Relaxed structures from a DFT study of Zn at the coincidence interface of Cu(111) with O-terminated α-quartz SiO2(0001)

They can include metastable forms and reference structures, such as a clean host or a free molecule. Learned potentials proposed many of the starting structures, and made any amorphous part.

A periodic cell (Cu86O36Si15Zn), relaxed in r2SCAN with the first 21 atoms held:
138
Lattice="7.585 4.3792 0 -7.585 4.3792 0 0.9284 1.6236 25.1475" pbc="T T T"
Si -5.202 5.273 21.644
Si -0.145 5.273 21.644
Si 4.911 5.273 21.644
O -0.626 3.957 22.442
O 4.431 3.957 22.442
O 1.903 8.336 22.442
O -5.014 6.44 22.781
O 0.042 6.44 22.781
O 5.099 6.44 22.781
Cu -2.304 3.803 23.806
Cu 2.752 3.803 23.806
Cu 0.224 8.182 23.806
Cu 0.218 3.717 24.172
Cu -6.228 5.935 24.248
Cu -3.625 5.899 24.156
Cu -1.172 5.935 24.248
Cu 1.432 5.899 24.156
Cu 3.885 5.936 24.248
Cu 6.489 5.899 24.156
Cu -2.31 8.096 24.172
Cu 2.747 8.097 24.172
Cu -2.051 1.406 1.008
Cu 0.507 1.424 1.02
Cu -3.322 3.567 0.988
Cu 1.735 3.566 0.988
Cu -4.579 5.785 1.007
Cu -2.021 5.803 1.021
Cu 0.478 5.785 1.008
Cu 3.034 5.802 1.021
Cu -0.793 7.946 0.988
Cu -5.831 3.579 1.073
Cu -0.775 3.579 1.074
Cu 4.283 3.579 1.074
Cu -2.058 2.866 3.087
Cu 0.49 2.866 3.106
Cu 3.001 2.866 3.087
Cu -5.837 5.06 3.085
Cu -3.311 5.053 3.073
Cu -0.78 5.06 3.087
Cu 1.746 5.051 3.073
Cu 4.277 5.06 3.087
Cu 6.803 5.053 3.073
Cu -2.037 7.246 3.107
Cu 0.472 7.245 3.087
Cu 3.018 7.246 3.106
Cu -0.793 2.141 5.142
Cu -2.053 4.332 5.145
Cu 3.006 4.33 5.146
Cu -3.316 6.52 5.143
Cu 1.739 6.515 5.142
Cu 0.477 8.71 5.143
Cu 1.747 2.139 5.161
Cu -4.577 4.334 5.156
Cu 0.48 4.332 5.158
Cu 5.538 4.335 5.158
Cu -0.78 6.519 5.164
Cu 4.274 6.52 5.163
Cu 0.465 1.417 7.194
Cu -3.311 3.608 7.232
Cu -0.796 3.605 7.204
Cu 1.747 3.607 7.232
Cu 4.266 3.604 7.206
Cu -4.57 5.8 7.231
Cu -2.053 5.793 7.204
Cu 0.479 5.792 7.239
Cu 3.001 5.789 7.203
Cu 5.532 5.798 7.239
Cu -0.782 7.986 7.233
Cu 1.735 7.973 7.196
Cu 0.449 2.881 9.25
Cu -2.072 7.25 9.25
Cu -2.039 2.886 9.327
Cu 3.024 2.894 9.331
Zn -5.881 5.05 9.263
Cu -3.294 5.083 9.328
Cu -0.82 5.053 9.264
Cu 1.752 5.082 9.322
Cu 4.236 5.053 9.264
Cu 6.792 5.084 9.324
Cu 0.483 7.25 9.328
Cu 2.99 7.239 9.251
Cu 1.71 2.118 11.24
Cu -4.624 4.343 11.239
Cu 0.424 4.348 11.226
Cu 5.478 4.343 11.227
Cu -0.824 6.487 11.23
Cu 4.24 6.488 11.229
Cu -2.09 4.315 11.442
Cu 2.963 4.319 11.44
Cu -0.809 2.149 11.463
Cu -3.34 6.53 11.467
Cu 1.719 6.531 11.463
Cu 0.427 8.69 11.452
Cu 1.043 3.244 13.32
Cu -1.483 7.619 13.318
Cu 3.585 7.616 13.321
O -2.436 4.149 13.435
O 2.612 4.148 13.43
O 0.086 8.524 13.439
O -0.509 2.308 13.492
O -3.039 6.689 13.495
O 2.025 6.691 13.491
Si -2.657 5.414 14.415
Si 2.399 5.414 14.413
Si 7.456 5.414 14.416
O 1.248 1.398 15.201
O -1.282 5.78 15.202
O 3.776 5.773 15.2
O -3.815 5.047 15.489
O 1.239 5.051 15.485
O 6.299 5.052 15.492
Si -5.205 5.32 16.265
Si -0.149 5.321 16.264
Si 4.908 5.32 16.266
O -0.601 3.94 16.96
O 4.458 3.94 16.964
O 1.928 8.32 16.962
O -5.019 6.504 17.338
O 0.037 6.502 17.34
O 5.089 6.506 17.339
Si -1.554 3.226 18.059
Si 3.503 3.226 18.061
Si 0.975 7.605 18.061
O -2.506 4.339 18.731
O 2.549 4.339 18.73
O 0.021 8.716 18.732
O -0.613 2.499 19.147
O 1.916 6.88 19.15
O -3.142 6.879 19.15
Si -2.665 5.502 19.851
Si 2.392 5.502 19.85
Si 7.448 5.502 19.85
O -6.29 5.757 20.544
O -1.233 5.758 20.544
O 3.824 5.757 20.544
O -3.771 5.027 20.92
O 1.286 5.028 20.92
O 6.342 5.028 20.92

A slab (Cu86O36Si15Zn), relaxed in r2SCAN with the first 21 atoms held:
138
Lattice="7.585 4.3792 0 -7.585 4.3792 0 0 0 38.24" pbc="T T F"
Si -5.202 5.273 15.037
Si -0.145 5.273 15.037
Si 4.911 5.273 15.037
O -5.682 3.957 15.834
O -0.626 3.957 15.834
O 4.431 3.957 15.834
O -2.486 2.061 16.173
O 2.571 2.061 16.173
O 0.042 6.44 16.173
Cu -2.304 3.803 17.198
Cu 2.752 3.803 17.198
Cu 0.224 8.182 17.198
Cu -1.096 1.52 17.548
Cu -3.625 5.899 17.548
Cu 1.432 5.899 17.548
Cu 1.357 1.556 17.64
Cu -4.838 3.718 17.564
Cu 0.218 3.717 17.564
Cu 5.275 3.717 17.564
Cu -1.172 5.935 17.64
Cu 3.885 5.936 17.64
O -0.529 1.846 6.509
O -3.057 6.228 6.51
O 1.999 6.225 6.509
O -0.758 3.025 7.585
O 4.301 3.025 7.59
O 1.768 7.403 7.586
Si -0.22 1.568 8.073
Si -2.748 5.946 8.074
Si 2.308 5.947 8.073
O 1.272 1.402 8.603
O -1.255 5.775 8.603
O 3.801 5.783 8.603
O -3.753 5.069 8.98
O 1.306 5.069 8.981
O 6.361 5.07 8.979
Si -5.202 5.304 9.668
Si -0.144 5.303 9.669
Si 4.912 5.305 9.668
O -5.662 3.915 10.358
O -0.601 3.914 10.361
O 4.451 3.916 10.358
O -2.516 2.096 10.779
O 2.54 2.096 10.779
O 0.01 6.476 10.778
Si -1.569 3.215 11.458
Si 3.487 3.215 11.457
Si 0.958 7.594 11.456
O -2.508 4.342 12.13
O 2.548 4.341 12.132
O 0.019 8.72 12.131
O -0.626 2.506 12.563
O -3.152 6.886 12.56
O 1.903 6.885 12.56
Si -0.14 1.125 13.245
Si -2.668 5.505 13.244
Si 2.389 5.505 13.244
O 1.29 1.38 13.949
O -1.238 5.76 13.949
O 3.818 5.76 13.949
O -3.767 5.026 14.327
O 1.29 5.026 14.328
O 6.346 5.025 14.328
Cu 0.137 0.808 19.529
Cu -2.391 5.187 19.53
Cu 2.666 5.187 19.529
Cu -3.619 3.044 19.564
Cu -1.118 3.027 19.55
Cu 1.436 3.044 19.562
Cu 3.939 3.026 19.552
Cu -4.9 5.2 19.615
Cu 0.158 5.199 19.617
Cu 5.212 5.198 19.615
Cu -1.091 7.424 19.563
Cu 1.41 7.405 19.55
Cu -2.375 2.298 21.628
Cu 0.152 2.291 21.619
Cu 2.681 2.299 21.628
Cu -6.179 4.483 21.628
Cu -3.633 4.485 21.647
Cu -1.122 4.484 21.632
Cu 1.427 4.483 21.649
Cu 3.933 4.482 21.634
Cu 6.48 4.486 21.649
Cu -2.374 6.67 21.618
Cu 0.152 6.677 21.628
Cu 2.681 6.67 21.616
Cu -1.109 1.571 23.702
Cu 1.419 1.567 23.692
Cu -4.903 3.756 23.687
Cu -2.371 3.756 23.703
Cu 0.155 3.757 23.69
Cu 2.686 3.751 23.711
Cu 5.21 3.754 23.691
Cu -3.636 5.95 23.696
Cu -1.106 5.947 23.7
Cu 1.42 5.948 23.696
Cu 3.948 5.946 23.694
Cu 0.157 8.135 23.702
Cu 0.155 0.84 25.765
Cu -3.637 3.027 25.755
Cu -1.107 3.031 25.767
Cu 1.417 3.024 25.764
Cu 3.951 3.026 25.773
Cu -4.901 5.22 25.754
Cu -2.369 5.221 25.762
Cu 0.159 5.217 25.769
Cu 2.684 5.214 25.761
Cu 5.21 5.216 25.763
Cu -1.106 7.411 25.765
Cu 1.419 7.407 25.758
Cu -2.366 2.3 27.833
Cu 0.155 2.302 27.827
Cu 2.688 2.304 27.839
Cu -6.159 4.491 27.816
Cu -3.628 4.495 27.805
Cu -1.102 4.495 27.828
Cu 1.427 4.484 27.827
Cu 3.951 4.488 27.83
Cu 6.48 4.495 27.826
Cu -2.36 6.682 27.826
Cu 0.159 6.68 27.839
Cu 2.689 6.675 27.807
Cu -4.88 3.753 29.806
Cu -1.089 1.563 29.903
Cu 1.408 1.614 29.884
Cu -2.33 3.749 29.884
Cu 0.159 3.765 29.872
Cu 2.688 3.782 29.907
Cu 5.214 3.761 29.872
Cu -1.122 5.942 29.905
Cu 1.401 5.925 29.883
Cu 3.981 5.923 29.886
Cu -3.622 5.988 29.881
Cu 0.121 8.134 29.889
Zn -6.141 4.499 31.815
Cu -3.662 4.463 31.759
Cu 2.704 6.737 31.758

A slab (Cu86O36Si15Zn), relaxed in r2SCAN with the first 21 atoms held:
138
Lattice="7.585 4.3792 0 -7.585 4.3792 0 0 0 38.24" pbc="T T F"
Si -5.202 5.273 15.037
Si -0.145 5.273 15.037
Si 4.911 5.273 15.037
O -5.682 3.957 15.834
O -0.626 3.957 15.834
O 4.431 3.957 15.834
O -2.486 2.061 16.173
O 2.571 2.061 16.173
O 0.042 6.44 16.173
Cu -2.304 3.803 17.198
Cu 2.752 3.803 17.198
Cu 0.224 8.182 17.198
Cu -1.096 1.52 17.548
Cu -3.625 5.899 17.548
Cu 1.432 5.899 17.548
Cu 1.357 1.556 17.64
Cu -4.838 3.718 17.564
Cu 0.218 3.717 17.564
Cu 5.275 3.717 17.564
Cu -1.172 5.935 17.64
Cu 3.885 5.936 17.64
O -0.528 1.841 6.502
O -3.058 6.238 6.508
O 2.001 6.222 6.503
O -0.76 3.023 7.575
O 4.308 3.031 7.593
O 1.767 7.402 7.577
Si -0.221 1.568 8.067
Si -2.747 5.947 8.07
Si 2.308 5.948 8.068
O 1.271 1.403 8.599
O -1.255 5.771 8.598
O 3.801 5.787 8.6
O -3.755 5.07 8.973
O 1.305 5.07 8.975
O 6.36 5.071 8.975
Si -5.202 5.306 9.664
Si -0.143 5.303 9.665
Si 4.911 5.307 9.664
O -5.661 3.917 10.356
O -0.6 3.914 10.359
O 4.451 3.918 10.356
O -2.515 2.098 10.776
O 2.541 2.097 10.775
O 0.011 6.477 10.773
Si -1.568 3.215 11.456
Si 3.488 3.216 11.454
Si 0.959 7.595 11.454
O -2.507 4.342 12.13
O 2.549 4.341 12.131
O 0.021 8.72 12.131
O -0.625 2.505 12.561
O -3.152 6.885 12.558
O 1.904 6.884 12.557
Si -0.14 1.124 13.244
Si -2.668 5.505 13.243
Si 2.389 5.505 13.243
O 3.818 5.761 13.949
O 1.289 1.38 13.95
O -1.239 5.76 13.95
O -3.767 5.027 14.326
O 1.29 5.027 14.327
O 6.346 5.025 14.328
Cu 0.138 0.81 19.53
Cu -2.39 5.189 19.532
Cu 2.666 5.188 19.53
Cu -3.618 3.045 19.562
Cu -1.117 3.028 19.55
Cu 1.437 3.045 19.562
Cu 3.941 3.026 19.551
Cu -4.899 5.201 19.615
Cu 0.159 5.2 19.616
Cu 5.214 5.199 19.614
Cu -1.09 7.425 19.563
Cu 1.41 7.406 19.55
Cu -2.374 2.299 21.627
Cu 0.152 2.293 21.619
Cu 2.682 2.3 21.627
Cu -6.179 4.484 21.627
Cu -3.632 4.486 21.645
Cu -1.121 4.484 21.631
Cu 1.426 4.484 21.649
Cu 3.935 4.482 21.632
Cu 6.48 4.487 21.649
Cu -2.373 6.672 21.619
Cu 0.153 6.678 21.627
Cu 2.682 6.671 21.614
Cu -1.11 1.572 23.701
Cu 1.421 1.568 23.691
Cu -4.901 3.757 23.683
Cu -2.369 3.757 23.702
Cu 0.155 3.758 23.693
Cu 2.687 3.753 23.709
Cu 5.212 3.756 23.693
Cu -1.105 5.948 23.7
Cu 1.422 5.949 23.694
Cu 3.949 5.946 23.691
Cu -3.634 5.95 23.694
Cu 0.159 8.135 23.701
Cu 0.154 0.841 25.761
Cu -3.635 3.026 25.751
Cu -1.109 3.029 25.767
Cu 1.417 3.024 25.764
Cu 3.949 3.026 25.768
Cu -4.9 5.219 25.751
Cu -2.369 5.22 25.764
Cu 0.16 5.217 25.768
Cu 2.685 5.215 25.761
Cu 5.208 5.218 25.765
Cu -1.107 7.41 25.766
Cu 1.422 7.407 25.753
Cu -2.365 2.301 27.835
Cu 0.158 2.302 27.827
Cu 2.69 2.303 27.835
Cu -6.161 4.492 27.808
Cu -3.627 4.493 27.806
Cu -1.1 4.495 27.826
Cu 1.429 4.486 27.825
Cu 3.953 4.487 27.828
Cu 6.481 4.495 27.825
Cu -2.361 6.681 27.825
Cu 0.161 6.681 27.833
Cu 2.69 6.678 27.809
Cu -4.896 3.763 29.806
Cu -1.082 1.56 29.902
Cu 1.415 1.611 29.881
Cu -2.331 3.737 29.887
Cu 0.166 3.754 29.874
Cu 2.689 3.786 29.904
Cu 5.214 3.77 29.875
Cu 1.403 5.925 29.886
Cu 3.982 5.924 29.881
Cu -3.634 5.995 29.882
Cu 0.127 8.135 29.888
Zn -1.129 5.936 30.065
Cu -6.103 4.477 31.75
Cu -3.663 4.479 31.749
Cu 2.704 6.742 31.749

A slab (Cu86O36Si15Zn), relaxed in r2SCAN with the first 21 atoms held:
138
Lattice="7.585 4.3792 0 -7.585 4.3792 0 0 0 38.24" pbc="T T F"
Si -5.202 5.273 15.037
Si -0.145 5.273 15.037
Si 4.911 5.273 15.037
O -5.682 3.957 15.834
O -0.626 3.957 15.834
O 4.431 3.957 15.834
O -2.486 2.061 16.173
O 2.571 2.061 16.173
O 0.042 6.44 16.173
Cu -2.304 3.803 17.198
Cu 2.752 3.803 17.198
Cu 0.224 8.182 17.198
Cu -1.096 1.52 17.548
Cu -3.625 5.899 17.548
Cu 1.432 5.899 17.548
Cu 1.357 1.556 17.64
Cu -4.838 3.718 17.564
Cu 0.218 3.717 17.564
Cu 5.275 3.717 17.564
Cu -1.172 5.935 17.64
Cu 3.885 5.936 17.64
O -0.529 1.843 6.513
O -3.055 6.22 6.512
O 2 6.219 6.512
O -0.757 3.021 7.59
O 4.301 3.02 7.588
O 1.772 7.399 7.588
Si -0.218 1.565 8.076
Si -2.746 5.943 8.076
Si 2.31 5.943 8.076
O 1.275 1.398 8.605
O -1.254 5.777 8.607
O 3.803 5.777 8.605
O -3.75 5.066 8.984
O 1.307 5.066 8.985
O 6.364 5.066 8.985
Si -5.2 5.302 9.671
Si -0.143 5.301 9.672
Si 4.914 5.301 9.671
O -5.661 3.913 10.361
O -0.602 3.912 10.362
O 4.454 3.912 10.361
O -2.517 2.094 10.781
O 2.54 2.094 10.781
O 0.012 6.472 10.782
Si -1.57 3.213 11.459
Si 3.486 3.214 11.459
Si 0.958 7.593 11.459
O -2.508 4.341 12.132
O 2.548 4.341 12.132
O 0.019 8.719 12.132
O -0.626 2.505 12.564
O -3.153 6.884 12.563
O 1.904 6.885 12.563
Si -0.14 1.124 13.245
Si -2.668 5.504 13.245
Si 2.389 5.504 13.244
O 1.29 1.38 13.949
O -1.238 5.76 13.949
O 3.819 5.759 13.949
O -3.767 5.025 14.328
O 1.29 5.025 14.329
O 6.346 5.024 14.329
Cu 0.138 0.809 19.529
Cu -2.39 5.188 19.531
Cu 2.666 5.187 19.53
Cu -3.618 3.044 19.562
Cu -1.117 3.027 19.551
Cu 1.436 3.044 19.563
Cu 3.94 3.025 19.551
Cu -4.899 5.2 19.615
Cu 0.159 5.199 19.617
Cu 5.213 5.198 19.614
Cu -1.09 7.425 19.563
Cu 1.41 7.406 19.55
Cu -2.374 2.298 21.628
Cu 0.152 2.291 21.62
Cu 2.682 2.299 21.628
Cu -6.179 4.484 21.627
Cu -3.631 4.484 21.645
Cu -1.121 4.484 21.631
Cu 3.934 4.481 21.631
Cu 6.48 4.487 21.649
Cu -2.373 6.671 21.618
Cu 0.153 6.677 21.627
Cu 2.681 6.67 21.614
Cu 1.426 4.483 21.651
Cu -1.109 1.571 23.704
Cu 1.421 1.567 23.693
Cu -4.902 3.755 23.684
Cu -2.368 3.756 23.702
Cu 0.155 3.756 23.693
Cu 2.687 3.751 23.712
Cu 5.212 3.755 23.692
Cu -3.634 5.949 23.692
Cu -1.104 5.947 23.701
Cu 1.421 5.948 23.696
Cu 3.949 5.944 23.689
Cu 0.159 8.134 23.7
Cu -3.636 3.025 25.75
Cu 0.154 0.837 25.761
Cu -1.108 3.03 25.772
Cu 1.417 3.023 25.767
Cu 3.952 3.023 25.77
Cu -4.899 5.217 25.75
Cu -2.371 5.219 25.761
Cu 0.16 5.215 25.769
Cu 2.687 5.215 25.762
Cu 5.208 5.215 25.765
Cu -1.107 7.409 25.764
Cu 1.42 7.405 25.755
Cu -2.365 2.3 27.833
Cu 0.158 2.302 27.83
Cu 2.689 2.301 27.833
Cu -6.161 4.492 27.808
Cu -3.627 4.49 27.807
Cu -1.1 4.493 27.829
Cu 1.428 4.485 27.83
Cu 3.953 4.484 27.828
Cu 6.48 4.493 27.827
Cu -2.36 6.678 27.826
Cu 0.161 6.678 27.833
Cu 2.691 6.676 27.809
Cu -4.895 3.762 29.807
Cu -1.086 1.55 29.91
Cu 1.423 1.602 29.889
Cu -2.339 3.745 29.89
Cu 2.7 3.784 29.912
Cu 5.219 3.759 29.873
Cu -1.128 5.946 29.91
Cu 1.402 5.934 29.888
Cu 3.985 5.92 29.877
Cu -3.622 5.992 29.873
Cu 0.123 8.127 29.879
Zn 0.161 3.759 30.031
Cu -6.121 4.456 31.75
Cu 2.717 6.738 31.748
Cu -3.682 4.492 31.75
